Relaxed structures from a DFT study of interstitial H near the interface of SiO2 on Si0.75Ge0.25(110) strained to Si

They can include metastable forms and reference structures, such as a clean host or a free molecule. Learned potentials proposed many of the starting structures, and made any amorphous part.

A periodic cell (Ge48H13O146Si256, charge -1), relaxed in HSE06:
463
Lattice="10.8886 11.5491 0 -10.8886 11.5491 0 -0.1192 0.8476 31.2664" pbc="T T T"
Si 1.511 4.099 0.558
Si -2.924 6.082 0.644
Si -9.389 11.873 0.647
Si 1.497 11.872 0.646
Si 1.514 15.644 0.56
Si -2.921 17.636 0.643
Si 2.863 6.043 0.687
Si 1.465 7.905 0.67
Si -8.158 9.884 0.733
Si 2.729 9.884 0.731
Si -2.953 13.722 0.658
Si 7.934 13.716 0.657
Si 2.864 17.59 0.688
Si 1.468 19.454 0.673
Si 6.708 8.042 0.841
Si -2.825 9.944 0.816
Si 8.068 9.944 0.816
Si -7.986 13.757 0.794
Si 2.903 13.753 0.795
Si -4.179 8.039 0.854
Si -4.259 11.778 0.872
Si 6.628 11.773 0.871
Si -4.203 15.694 0.853
Si 6.685 15.688 0.856
Si 0.001 0.306 2.52
Si -1.393 2.205 2.472
Si 0.013 4.123 2.46
Si -1.396 6.027 2.474
Si -0.003 11.86 2.517
Si -1.393 13.76 2.472
Si 0.022 15.675 2.464
Si -1.391 17.573 2.473
Ge 0.013 7.954 2.583
Si -1.35 9.93 2.623
Ge 0.014 19.503 2.585
Si -1.351 21.477 2.629
Si 4.026 6.051 2.719
Si -6.897 9.909 2.716
Si 3.982 9.91 2.716
Si 4.03 17.596 2.721
Ge -5.494 7.997 2.807
Ge 5.39 8.002 2.786
Si -5.542 11.802 2.799
Si 5.346 11.797 2.798
Si -6.834 13.738 2.801
Si 4.049 13.73 2.805
Ge -5.48 15.682 2.828
Ge 5.405 15.674 2.829
Si 1.278 4.164 4.487
Si -2.687 6.045 4.502
Si -9.646 11.829 4.547
Si 1.23 11.822 4.545
Si 8.161 13.743 4.475
Si -2.728 13.75 4.476
Si 1.281 15.715 4.499
Si -2.67 17.591 4.505
Si 2.655 6.047 4.601
Si 6.832 7.93 4.649
Si 1.303 7.955 4.617
Ge -2.702 9.91 4.608
Ge 8.183 9.902 4.612
Si -4.101 11.845 4.626
Si 6.785 11.841 4.627
Si 2.669 17.597 4.607
Si 1.301 19.491 4.622
Si -4.06 7.948 4.681
Ge -8.247 9.905 4.652
Ge 2.645 9.917 4.662
Ge -8.273 13.758 4.652
Ge 2.606 13.752 4.657
Si -4.026 15.687 4.674
Si 6.861 15.68 4.674
Si -0.032 0.25 6.507
Ge -1.422 2.172 6.488
Ge -0.02 4.153 6.497
Si 4.074 6.02 6.487
Si -1.389 6.094 6.467
Si 5.408 7.939 6.501
Si -0.038 11.8 6.514
Ge -1.422 13.726 6.489
Ge -0.034 15.72 6.5
Si -1.427 17.644 6.51
Si 4.083 17.592 6.506
Si -5.455 7.972 6.575
Si -0.024 7.983 6.553
Si -6.802 9.9 6.572
Si -1.372 9.894 6.584
Si 4.098 9.886 6.578
Si -5.428 11.807 6.567
Si 5.467 11.797 6.571
Ge 4.084 13.748 6.595
Ge -6.805 13.759 6.596
Si -5.408 15.691 6.571
Si 5.469 15.694 6.563
Si -0.029 19.513 6.552
Si -1.35 21.438 6.576
Ge -2.766 6.077 8.422
Ge -2.888 17.791 8.42
Si 1.341 4.115 8.481
Ge 2.725 6.06 8.472
Si -4.139 8.021 8.525
Si 1.339 8.004 8.476
Si 6.516 8.332 8.516
H 5.547 9.668 8.502
Si -8.152 9.874 8.502
Si -2.743 9.912 8.497
Si 2.75 9.868 8.506
Si 8.205 9.942 8.496
Ge -9.541 11.821 8.472
Si -4.091 11.833 8.49
Ge 1.351 11.809 8.472
Si 6.806 11.816 8.493
Si 8.118 13.75 8.471
Si -8.185 13.774 8.533
Si -2.773 13.769 8.468
Si 2.702 13.77 8.533
Si -4.081 15.712 8.49
Si 1.332 15.655 8.48
Si 6.78 15.664 8.494
Ge 2.713 17.601 8.472
Si 1.334 19.548 8.476
Ge -1.376 17.622 10.342
Si -1.398 2.193 10.387
Si -0.009 4.087 10.407
Ge -1.339 6.068 10.395
Si 4.077 6.074 10.44
Si 0.021 8.027 10.429
Si -1.372 9.908 10.409
Si -10.917 11.828 10.441
Ge -5.484 11.816 10.44
Si -0.036 11.83 10.434
Ge 5.41 11.806 10.442
Si -1.4 13.747 10.384
Ge -5.461 15.672 10.441
Si -0.025 15.654 10.401
Si 4.079 17.637 10.425
Si 0.018 19.558 10.432
Si -1.349 21.451 10.416
Si -5.459 7.989 10.476
Si 5.406 7.971 10.544
Si -6.853 9.863 10.467
Si 4.038 9.855 10.478
Si 4.015 13.744 10.465
Si -6.872 13.756 10.463
Ge 5.415 15.673 10.454
Si -2.756 13.75 12.31
Si 8.135 13.742 12.313
Si 1.314 15.655 12.338
Ge 2.677 17.617 12.347
Si 1.315 4.103 12.351
Ge -2.753 6.055 12.378
Ge 2.667 6.067 12.351
Si -4.142 7.996 12.43
Si 1.31 8.032 12.404
Si -8.181 9.903 12.413
Ge -2.726 9.905 12.381
Si 2.702 9.916 12.416
Ge 8.162 9.899 12.376
Si -9.535 11.814 12.354
Si -4.111 11.842 12.395
Si 1.337 11.812 12.357
Si 6.776 11.838 12.398
Si -8.205 13.744 12.39
Si 2.673 13.741 12.386
Si 6.784 15.643 12.405
Si -4.104 15.652 12.401
Ge -2.735 17.603 12.367
Si 1.31 19.572 12.399
Si 6.753 7.981 12.456
Ge -1.366 2.216 14.243
Ge -1.369 13.774 14.242
Si 0.007 4.154 14.293
Si -1.356 6.067 14.3
Ge 4.102 6.073 14.324
Si -0.027 7.983 14.345
Si -5.468 11.83 14.315
Ge 0.012 11.789 14.343
Si 5.42 11.826 14.318
Si -6.827 13.727 14.294
Si 4.056 13.72 14.29
Si -5.461 15.628 14.316
Si 5.425 15.619 14.318
Si 0.014 15.707 14.288
Si -1.353 17.615 14.297
Ge 4.104 17.616 14.323
Si -0.025 19.532 14.344
Ge 0.02 23.33 14.339
Si -5.461 8.038 14.387
Si 5.429 8.041 14.402
Si -6.854 9.924 14.379
Si -1.402 9.866 14.37
Si 4.029 9.924 14.383
Si -1.403 21.414 14.365
Si 1.462 4.102 16.144
Si 1.464 15.65 16.142
Ge -2.812 6.058 16.186
Si -4.13 11.83 16.243
Si 6.757 11.826 16.246
Si -8.105 13.722 16.248
Si 2.783 13.72 16.247
Si -4.145 15.645 16.248
Si 6.744 15.638 16.248
Ge -2.808 17.611 16.186
Si 2.731 6.038 16.261
Si -2.812 9.91 16.253
Si 8.079 9.91 16.252
Si -9.527 11.853 16.323
Si 1.359 11.853 16.324
Ge -2.687 13.749 16.26
Ge 8.203 13.742 16.261
Si 2.733 17.587 16.259
Si -4.199 8.022 16.384
Ge 1.305 7.974 16.355
Si 6.691 8.023 16.394
Si -8.176 9.927 16.363
Si 2.711 9.927 16.368
Ge 1.307 19.523 16.354
Si -1.37 5.939 18.041
Si -1.367 17.49 18.041
Si 0.194 4.199 18.059
Si 0.196 15.749 18.057
Si -1.214 2.33 18.165
Si 4.041 5.985 18.196
Si -0.232 7.978 18.239
Si -1.479 9.979 18.16
Si -5.434 11.797 18.197
Si -0.029 11.818 18.245
Si 5.453 11.794 18.2
Si -6.766 13.732 18.193
Si 4.121 13.729 18.193
Si -1.215 13.881 18.164
Si -5.436 15.657 18.214
Si 5.452 15.653 18.213
Si 4.043 17.532 18.195
Si -0.229 19.528 18.239
Si -1.476 21.529 18.159
Si -0.026 23.367 18.244
Si -5.606 7.947 18.36
Si 5.284 7.947 18.365
Si -6.889 9.98 18.366
Si 3.996 9.978 18.37
O -2.281 5.497 19.348
O -2.276 17.049 19.349
H -7.684 13.724 19.369
H 3.202 13.722 19.369
O -2.241 14.302 19.385
O 8.648 14.299 19.386
O 1.044 4.345 19.48
O -4.46 11.73 19.525
O 6.427 11.727 19.529
O 1.047 15.893 19.479
O 3.122 5.962 19.559
O -2.354 10.127 19.554
O 8.536 10.129 19.553
O -10.033 11.594 19.617
O 0.854 11.595 19.617
O -4.489 15.65 19.57
O 6.398 15.645 19.57
O 3.122 17.512 19.557
O -7.761 10.291 19.744
O 3.125 10.288 19.749
O -4.8 7.686 19.796
O 6.088 7.682 19.8
Si -2.916 4.123 19.922
Si -2.915 15.675 19.921
Si 1.917 5.338 20.42
Si 1.917 16.888 20.418
Si 0.284 7.929 20.514
Si -3.464 10.87 20.454
Si 7.427 10.869 20.454
Si 0.288 19.48 20.514
Si -9.115 10.66 20.567
Si 1.77 10.659 20.568
O 1.03 6.561 20.988
O 1.077 9.263 20.982
O 1.03 18.109 20.987
O 1.086 20.811 20.98
H -1.028 7.955 21.185
H -1.024 19.51 21.186
Si -4.775 8.2 21.321
Si 6.115 8.199 21.324
O -4.231 9.721 21.294
O 6.663 9.718 21.296
O -2.625 4.13 21.485
O -2.815 11.905 21.51
O 8.075 11.905 21.51
O -2.623 15.68 21.485
O 2.492 4.517 21.674
O 2.494 16.068 21.673
O -8.933 11.468 21.945
O 1.952 11.468 21.946
O -6.249 8.231 22.004
O 4.64 8.233 22.004
O -3.896 7.227 22.294
O -3.897 18.774 22.297
O -7.812 13.656 22.583
O 3.074 13.658 22.581
O -5.946 15.521 22.572
O 4.943 15.52 22.572
Si -7.541 15.24 22.736
Si 3.347 15.24 22.735
Si -2.173 4.6 22.938
Si -2.172 16.15 22.938
O -1.71 6.158 23.011
Si -3.193 12.383 23.006
Si 7.696 12.382 23.005
O -4.284 13.563 23.018
O 6.605 13.562 23.018
O -1.707 17.708 23.011
Si -8.818 12.53 23.152
Si 2.07 12.531 23.152
O -0.939 3.713 23.451
Si -2.785 7.276 23.488
O -0.938 15.263 23.452
Si -2.784 18.825 23.49
O 0.694 1.687 23.634
Si -6.432 8.347 23.608
Si 4.456 8.348 23.608
O 0.694 13.236 23.636
Si -4.812 14.966 23.599
Si 6.076 14.964 23.599
O -2.463 8.867 23.663
O -2.462 20.415 23.664
O -3.533 4.383 23.811
O -3.873 11.159 23.775
O 7.016 11.159 23.776
O -1.863 12.819 23.781
O 9.026 12.819 23.781
O -3.532 15.933 23.81
O -7.66 9.303 23.98
O 3.228 9.305 23.978
Si -0.688 2.289 24.18
O 4.104 6.88 24.212
Si -0.689 13.838 24.181
O 4.106 18.429 24.216
O 2.934 4.058 24.266
O -5.053 8.915 24.25
O 5.836 8.915 24.251
O 2.934 15.607 24.266
Si -3.651 9.713 24.41
Si 7.237 9.713 24.41
O -8.214 11.786 24.461
O 2.677 11.789 24.46
H 0.401 9.196 24.83
O 0.805 10.063 24.834
H 0.401 20.741 24.837
O 0.805 21.608 24.838
Si -8.489 10.274 24.974
Si 2.4 10.277 24.971
O -5.551 14.828 25.042
O 5.337 14.827 25.041
O -3.05 6.852 25.051
O -3.047 18.4 25.051
Si -6.996 15.357 25.555
Si 3.893 15.355 25.555
Si 3.605 6.708 25.747
Si 3.607 18.257 25.75
O -0.774 2.541 25.785
O -0.774 14.089 25.786
O 2.003 6.965 25.863
O 2.006 18.515 25.866
O -3.284 9.938 25.964
O 7.604 9.938 25.965
O -0.595 7.152 26.138
O -0.592 18.701 26.14
O -1.821 4.885 26.34
O 4.003 5.243 26.3
Si -2.076 6.479 26.293
O -1.818 16.434 26.342
O 4.004 16.791 26.301
Si -2.074 18.028 26.294
O -7.999 10.032 26.503
O 2.889 10.035 26.501
H -4.219 12.266 26.478
H 6.669 12.264 26.477
O -7.629 14.246 26.521
O 3.258 14.245 26.521
O -6.515 7.848 26.583
O 4.372 7.85 26.576
Si 0.808 7.045 26.945
Si 0.81 18.593 26.948
Si -1.421 3.447 26.961
Si -4.107 10.901 26.991
Si 6.782 10.901 26.992
Si -1.42 14.995 26.962
O -5.56 10.27 27.194
O 5.329 10.269 27.196
Si -6.801 9.276 27.286
Si 4.085 9.277 27.283
O -2.753 7.04 27.643
O -2.745 14.358 27.648
O 8.142 14.359 27.648
O -2.751 18.59 27.642
O -9.493 12.865 27.818
O 1.393 12.865 27.817
O 0.89 5.78 27.915
O 1.005 8.323 27.895
O 0.892 17.327 27.916
O 1.007 19.87 27.9
Si -8.224 13.845 27.955
Si 2.664 13.843 27.955
O -0.393 3.603 28.201
O -0.393 15.151 28.204
O -3.385 10.903 28.433
O 7.506 10.904 28.433
O -1.001 12.041 28.574
O 9.89 12.041 28.573
O 2.187 3.646 28.713
O -1.195 9.446 28.735
O 2.189 15.194 28.714
O -1.193 20.997 28.737
Si 0.805 4.473 28.833
O -7.019 8.887 28.844
O 3.864 8.882 28.838
O -7.122 13.063 28.844
O 3.766 13.06 28.843
Si 0.807 16.02 28.835
O -3.498 4.962 28.939
O -3.492 16.511 28.937
Si -3.46 6.558 29.007
Si -10.327 12.131 28.986
Si 0.559 12.132 28.986
Si -3.42 14.916 29.014
Si 7.467 14.916 29.014
Si -3.461 18.107 29.005
O -4.967 7.147 29.091
Si 0.367 9.196 29.076
O 1.127 10.623 29.142
Si -1.945 10.832 29.107
Si 8.946 10.833 29.108
O -4.942 14.409 29.102
O 5.945 14.406 29.101
O -4.972 18.687 29.081
Si 0.368 20.745 29.079
O 1.13 22.172 29.144
Si 4.77 7.991 29.85
Si -6.119 7.992 29.858
Si -6.078 13.635 29.935
Si 4.811 13.63 29.934
O -2.575 6.99 30.304
O -2.571 14.48 30.333
O 8.317 14.479 30.332
O -2.577 18.543 30.301
O 0.563 4.858 30.381
O -10.204 12.88 30.415
O 0.682 12.882 30.413
O 0.566 16.407 30.384
O 0.494 8.524 30.534
O 0.496 20.076 30.538
O 3.783 6.998 30.663
O -2.048 10.923 30.707
O 8.845 10.927 30.707
O 3.78 18.542 30.66
O 5.532 9.005 30.844
O -5.368 12.477 30.804
O 5.522 12.471 30.8
O -5.371 8.999 30.87
H -7.328 10.754 30.864
H 3.554 10.751 30.857
O -6.897 14.612 30.926
O 3.993 14.606 30.927
H -5.296 16.581 31.003
H 5.591 16.575 31.006
